Na3VSe4 (Immm)

Na3VSe4 was derived from Ag3VSe4 (Cmm2; itself a constructed crystal) by rearranging the V and Ag atoms into a pattern of space group Imm2, then replacing Ag by Na.

PBEsol: plane-wave DFT (VASP), gave the structure
HSE06: hybrid DFT (VASP), at the PBEsol geometry
MACE-MPA-0: machine-learned potential, relaxed for itself

Computing times, on virtual CPUs of a shared Intel Xeon server
Method | k-points | One run
PBEsol (VASP) | 5×5×5 | not given
r2SCAN (GPAW) | 5×5×5 | 45 min on 8 CPUs
HSE06 (VASP) | 3×3×3 | not given
MACE-MPA-0 | n/a | under 1 s on 1 CPU
PBEsol+DMFT (w2dynamics) | 6×6×6 | not given
One run is the wall time to compute the 16-atom cell from scratch, at fixed geometry with those k-points, plus any analysis of its bands, orbitals and charges, which differs between methods. DMFT's k-points and times are for primitive cells, which can have fewer atoms, and one run covers its bands and all the iterations of its loop.

An atom moved by 1.4 Å as the cell relaxed, so its bonds may not be those that it was built with. A machine-learned potential finds that this structure, once disturbed, distorts and gains at least 64 meV per atom.

The crystal is orthorhombic (Immm). Its primitive cell in POSCAR format:
Na3VSe4
1.0
0 -10.8878 0
-3.9586 5.4439 -7.2077
7.9172 0 0
V Na Se
2 6 8
Direct
0.7533 0.5065 0.7533
0.9355 0.871 0.9355
0.16 0.32 0.16
0.5288 0.0575 0.5288
0.5885 0.6888 0.0617
0.1002 0.6888 0.6271
0.1002 0.6888 0.0617
0.5885 0.6888 0.6271
0.8444 0.6888 0.0948
0.3444 0.6888 0.4972
0.8444 0.6888 0.594
0.3444 0.6888 0.1916
0.8299 0.0251 0.0126
0.4936 0.3524 0.6762
0.1952 0.0251 0.0126
0.8589 0.3524 0.6762

At 0 K, MACE-MPA-0 finds a vibration that is very soft or unstable.

Band gap (eV): PBEsol gives 0.83, HSE06 gives 2.19
Formation energy (eV/atom): PBEsol gives −0.714, MACE-MPA-0 gives −0.778
Volume per atom (Å³): PBEsol gives 38.83, MACE-MPA-0 gives 39.71
Harmonic-mean electron mass (m_e): PBEsol gives 1.556

In PBEsol the gap is direct; the valence edge is mainly V d; the conduction edge is mainly Se p and V d. Dynamical mean-field theory (PBEsol+DMFT in w2dynamics; U = 4.9 eV and J = 0.64 eV on V d; a static U of 3 eV on Se p) describes the paramagnet at 600 K. Such results depend on U and J, and a gap is typically 0.6 eV off. The paramagnet is an insulator, whose states are 86% V d just below the gap and 62% just above. It has a gap of about 0.4 eV and no large unscreened d moment.